Relaxed point defects in Fe3GaPt4 (P4/mmm)

Each is one defect in a periodic cell, named by the atoms that it adds and removes. Nearby atoms may have rearranged, and its site needn't be the most stable one. Unless it was free, the lattice is the bulk crystal's, which may come from another functional.

One Fe vacancy (Fe23Ga8Pt32, net moment 83.4 μB), relaxed in r2SCAN:
63
Lattice="0 -7.8426 7.3425 -7.8426 0 7.3425 -15.6852 -15.6852 14.685" pbc="T T T"
Ga -0.004 -3.917 3.671
Fe -1.961 -1.961 3.671
Ga -3.917 -0.004 3.671
Pt -3.926 -5.882 5.517
Pt -5.882 -3.926 5.517
Pt -1.969 -3.921 5.468
Pt -3.921 -1.969 5.468
Fe -5.882 -5.882 7.337
Fe -1.961 -5.882 7.342
Fe -5.882 -1.961 7.342
Pt -7.843 -9.812 9.217
Pt -3.921 -9.812 9.217
Pt -9.812 -7.843 9.217
Pt -5.882 -7.847 9.207
Pt -7.847 -5.882 9.207
Pt -9.812 -3.921 9.217
Ga -11.76 -11.76 11.014
Fe -9.803 -9.803 11.014
Fe -5.882 -9.825 11.014
Ga -7.847 -7.847 11.014
Fe -9.825 -5.882 11.014
Fe -5.882 -5.882 11.014
Pt -9.794 -11.763 12.811
Pt -11.763 -9.794 12.811
Pt -7.843 -9.812 12.811
Pt -9.812 -7.843 12.811
Pt -5.882 -7.847 12.821
Pt -7.847 -5.882 12.821
Pt -7.838 -13.725 12.859
Pt -13.725 -7.838 12.859
Fe -13.725 -13.725 14.69
Fe -9.803 -13.725 14.685
Fe -11.746 -11.746 14.671
Fe -7.86 -11.746 14.699
Fe -13.725 -9.803 14.685
Fe -9.803 -9.803 14.685
Fe -11.746 -7.86 14.699
Fe -7.86 -7.86 14.671
Pt -13.725 -15.68 16.511
Pt -15.68 -13.725 16.511
Pt -11.769 -13.725 16.511
Pt -13.725 -11.769 16.511
Pt -15.686 -17.637 16.559
Pt -11.763 -17.637 16.559
Pt -17.637 -15.686 16.559
Pt -17.637 -11.763 16.559
Fe -13.725 -17.624 18.356
Ga -15.574 -15.574 18.356
Ga -11.875 -15.574 18.356
Fe -17.624 -13.725 18.356
Ga -15.574 -11.875 18.356
Ga -11.875 -11.875 18.356
Pt -13.725 -19.602 20.163
Pt -15.686 -17.637 20.153
Pt -17.637 -15.686 20.153
Pt -19.602 -13.725 20.163
Fe -19.589 -19.589 22.041
Fe -15.703 -19.589 22.014
Fe -17.646 -17.646 22.027
Fe -19.589 -15.703 22.014
Fe -15.703 -15.703 22.041
Pt -19.602 -21.567 23.892
Pt -21.567 -19.602 23.892
